Relaxed structures from a DFT study of a single Mo adatom at a close-packed step, with Mg in every second site of its edge, of Mo(110)

They can include metastable forms and reference structures, such as a clean host or a free molecule. Learned potentials proposed many of the starting structures, and made any amorphous part.

A clean slab (Mg2Mo78), relaxed in r2SCAN+rVV10 with the first 40 atoms held:
80
Lattice="10.8887 0 0 0 11.7612 0 0 0 24.7" pbc="T T F"
Mo 0.907 3.36 2
Mo 3.63 3.36 2
Mo 6.352 3.36 2
Mo 9.074 3.36 2
Mo 1.815 0.84 2.485
Mo 4.537 0.84 2.485
Mo 7.259 0.84 2.485
Mo 9.981 0.84 2.485
Mo 0 10.081 2.97
Mo 2.722 10.081 2.97
Mo 5.444 10.081 2.97
Mo 8.166 10.081 2.97
Mo 0.907 7.561 3.455
Mo 3.63 7.561 3.455
Mo 6.352 7.561 3.455
Mo 9.074 7.561 3.455
Mo 1.815 5.04 3.94
Mo 4.537 5.04 3.94
Mo 7.259 5.04 3.94
Mo 9.981 5.04 3.94
Mo 0 2.52 4.425
Mo 2.722 2.52 4.425
Mo 5.444 2.52 4.425
Mo 8.166 2.52 4.425
Mo 0.907 0 4.91
Mo 3.63 0 4.91
Mo 6.352 0 4.91
Mo 9.074 0 4.91
Mo 1.815 9.241 5.395
Mo 4.537 9.241 5.395
Mo 7.259 9.241 5.395
Mo 9.981 9.241 5.395
Mo 0 6.721 5.88
Mo 2.722 6.721 5.88
Mo 5.444 6.721 5.88
Mo 8.166 6.721 5.88
Mo 0.907 4.2 6.365
Mo 3.63 4.2 6.365
Mo 6.352 4.2 6.365
Mo 9.074 4.2 6.365
Mo 1.799 1.658 6.861
Mo 4.523 1.661 6.862
Mo 7.244 1.658 6.861
Mo 9.968 1.661 6.862
Mo 2.692 10.911 7.365
Mo 5.421 10.906 7.36
Mo 8.136 10.911 7.365
Mo 10.865 10.906 7.36
Mo 0.892 8.39 7.828
Mo 3.608 8.395 7.831
Mo 6.336 8.39 7.828
Mo 9.053 8.395 7.831
Mo 1.799 5.878 8.308
Mo 4.517 5.879 8.309
Mo 7.244 5.878 8.308
Mo 9.961 5.879 8.309
Mo 2.757 3.338 8.801
Mo 8.202 3.338 8.801
Mo 5.439 3.357 8.779
Mo 10.883 3.357 8.779
Mo 0.874 0.847 9.31
Mo 3.594 0.788 9.289
Mo 6.318 0.847 9.31
Mo 9.038 0.788 9.289
Mo 1.831 10.082 9.698
Mo 4.553 10.06 9.694
Mo 7.275 10.082 9.698
Mo 9.998 10.06 9.694
Mo 2.72 7.536 10.165
Mo 8.164 7.536 10.165
Mo 0.01 7.557 10.155
Mo 5.454 7.557 10.155
Mo 0.889 4.993 10.602
Mo 6.333 4.993 10.602
Mo 3.619 5.096 10.609
Mo 9.063 5.096 10.609
Mo 1.921 2.594 10.934
Mo 7.365 2.594 10.934
Mg 4.66 2.415 11.462
Mg 10.104 2.415 11.462

A clean slab (Mg2Mo78), relaxed in PBEsol with the first 40 atoms held:
80
Lattice="10.8412 0 0 0 11.7099 0 0 0 24.5923" pbc="T T F"
Mo 0.903 3.346 1.991
Mo 3.614 3.346 1.991
Mo 6.324 3.346 1.991
Mo 9.034 3.346 1.991
Mo 1.807 0.836 2.474
Mo 4.517 0.836 2.474
Mo 7.228 0.836 2.474
Mo 9.938 0.836 2.474
Mo 0 10.037 2.957
Mo 2.71 10.037 2.957
Mo 5.421 10.037 2.957
Mo 8.131 10.037 2.957
Mo 0.903 7.528 3.44
Mo 3.614 7.528 3.44
Mo 6.324 7.528 3.44
Mo 9.034 7.528 3.44
Mo 1.807 5.018 3.923
Mo 4.517 5.018 3.923
Mo 7.228 5.018 3.923
Mo 9.938 5.018 3.923
Mo 0 2.509 4.406
Mo 2.71 2.509 4.406
Mo 5.421 2.509 4.406
Mo 8.131 2.509 4.406
Mo 0.903 0 4.889
Mo 3.614 0 4.889
Mo 6.324 0 4.889
Mo 9.034 0 4.889
Mo 1.807 9.201 5.372
Mo 4.517 9.201 5.372
Mo 7.228 9.201 5.372
Mo 9.938 9.201 5.372
Mo 0 6.691 5.855
Mo 2.71 6.691 5.855
Mo 5.421 6.691 5.855
Mo 8.131 6.691 5.855
Mo 0.903 4.182 6.337
Mo 3.614 4.182 6.337
Mo 6.324 4.182 6.337
Mo 9.034 4.182 6.337
Mo 1.791 1.651 6.83
Mo 4.503 1.655 6.831
Mo 7.212 1.651 6.83
Mo 9.924 1.655 6.831
Mo 2.683 10.866 7.328
Mo 5.4 10.864 7.325
Mo 8.103 10.866 7.328
Mo 10.821 10.864 7.325
Mo 0.889 8.357 7.791
Mo 3.595 8.361 7.794
Mo 6.31 8.357 7.791
Mo 9.015 8.361 7.794
Mo 1.791 5.853 8.269
Mo 4.499 5.854 8.268
Mo 7.212 5.853 8.269
Mo 9.919 5.854 8.268
Mo 5.413 3.338 8.738
Mo 10.834 3.338 8.738
Mo 2.743 3.323 8.753
Mo 8.164 3.323 8.753
Mo 3.58 0.784 9.241
Mo 9.001 0.784 9.241
Mo 0.876 0.844 9.267
Mo 6.296 0.844 9.267
Mo 4.533 10.015 9.645
Mo 9.953 10.015 9.645
Mo 1.819 10.034 9.651
Mo 7.239 10.034 9.651
Mo 0.01 7.52 10.108
Mo 2.709 7.507 10.115
Mo 5.43 7.52 10.108
Mo 8.13 7.507 10.115
Mo 0.888 4.976 10.549
Mo 6.309 4.976 10.549
Mo 3.607 5.072 10.555
Mo 9.027 5.072 10.555
Mo 1.921 2.59 10.878
Mo 7.342 2.59 10.878
Mg 4.647 2.399 11.419
Mg 10.068 2.399 11.419

A clean slab (Mg2Mo78), relaxed in RPBE with the first 40 atoms held:
80
Lattice="10.9981 0 0 0 11.8794 0 0 0 24.9482" pbc="T T F"
Mo 0.916 3.394 2.02
Mo 3.666 3.394 2.02
Mo 6.415 3.394 2.02
Mo 9.165 3.394 2.02
Mo 1.833 0.849 2.51
Mo 4.583 0.849 2.51
Mo 7.332 0.849 2.51
Mo 10.082 0.849 2.51
Mo 0 10.182 3
Mo 2.75 10.182 3
Mo 5.499 10.182 3
Mo 8.249 10.182 3
Mo 0.916 7.637 3.49
Mo 3.666 7.637 3.49
Mo 6.415 7.637 3.49
Mo 9.165 7.637 3.49
Mo 1.833 5.091 3.98
Mo 4.583 5.091 3.98
Mo 7.332 5.091 3.98
Mo 10.082 5.091 3.98
Mo 0 2.546 4.47
Mo 2.75 2.546 4.47
Mo 5.499 2.546 4.47
Mo 8.249 2.546 4.47
Mo 0.916 0 4.959
Mo 3.666 0 4.959
Mo 6.415 0 4.959
Mo 9.165 0 4.959
Mo 1.833 9.334 5.449
Mo 4.583 9.334 5.449
Mo 7.332 9.334 5.449
Mo 10.082 9.334 5.449
Mo 0 6.788 5.939
Mo 2.75 6.788 5.939
Mo 5.499 6.788 5.939
Mo 8.249 6.788 5.939
Mo 0.916 4.243 6.429
Mo 3.666 4.243 6.429
Mo 6.415 4.243 6.429
Mo 9.165 4.243 6.429
Mo 1.815 1.675 6.93
Mo 4.566 1.678 6.932
Mo 7.314 1.675 6.93
Mo 10.065 1.678 6.932
Mo 2.716 11.023 7.438
Mo 5.474 11.017 7.432
Mo 8.215 11.023 7.438
Mo 10.973 11.017 7.432
Mo 0.901 8.475 7.908
Mo 3.645 8.48 7.911
Mo 6.4 8.475 7.908
Mo 9.144 8.48 7.911
Mo 1.819 5.938 8.393
Mo 4.563 5.939 8.394
Mo 7.318 5.938 8.393
Mo 10.062 5.939 8.394
Mo 2.786 3.371 8.893
Mo 5.495 3.392 8.866
Mo 8.286 3.371 8.893
Mo 10.994 3.392 8.866
Mo 3.635 0.797 9.372
Mo 9.134 0.797 9.372
Mo 0.888 0.862 9.401
Mo 6.388 0.862 9.401
Mo 1.846 10.185 9.786
Mo 4.598 10.163 9.781
Mo 7.345 10.185 9.786
Mo 10.097 10.163 9.781
Mo 0.013 7.634 10.251
Mo 2.749 7.612 10.26
Mo 5.512 7.634 10.251
Mo 8.248 7.612 10.26
Mo 0.9 5.044 10.701
Mo 6.399 5.044 10.701
Mo 3.665 5.149 10.711
Mo 9.164 5.149 10.711
Mo 1.95 2.621 11.045
Mo 7.45 2.621 11.045
Mg 4.715 2.435 11.584
Mg 10.214 2.435 11.584
